Relaxed crystal structures

Zr2VSi2 (P4/mbm), relaxed in r2SCAN:
{"group": "P4/mbm", "cell": {"a": 6.696, "c": 3.817}, "sites": [["V", "2a", 0, 0, 0], ["Zr", "4h", 0.1742, 0.6742, 0.5], ["Si", "4g", 0.372, 0.872, 0]]}

Zr4NbSi4 (Pnma), relaxed in r2SCAN:
{"group": "Pnma", "cell": {"a": 6.825, "b": 13.457, "c": 7.014}, "sites": [["Nb", "4c", 0.3426, 0.25, 0.0006], ["Zr", "8d", 0.0085, 0.0994, 0.8224], ["Zr", "8d", 0.6687, 0.1244, 0.1753], ["Si", "4c", 0.212, 0.25, 0.6365], ["Si", "4c", 0.9682, 0.25, 0.1068], ["Si", "8d", 0.3346, 0.0402, 0.0288]]}

Zr2TiMoSi2 (P-4m2), relaxed in r2SCAN:
{"group": "P-4m2", "cell": {"a": 3.744, "c": 7.366}, "sites": [["Ti", "1a", 0, 0, 0], ["Mo", "1b", 0.5, 0.5, 0], ["Zr", "2g", 0, 0.5, 0.6378], ["Si", "2g", 0, 0.5, 0.2542]]}

Zr2NbVSi2 (P-4m2), relaxed in r2SCAN:
{"group": "P-4m2", "cell": {"a": 3.745, "c": 7.377}, "sites": [["V", "1a", 0, 0, 0], ["Nb", "1b", 0.5, 0.5, 0], ["Zr", "2g", 0, 0.5, 0.6383], ["Si", "2g", 0, 0.5, 0.2539]]}
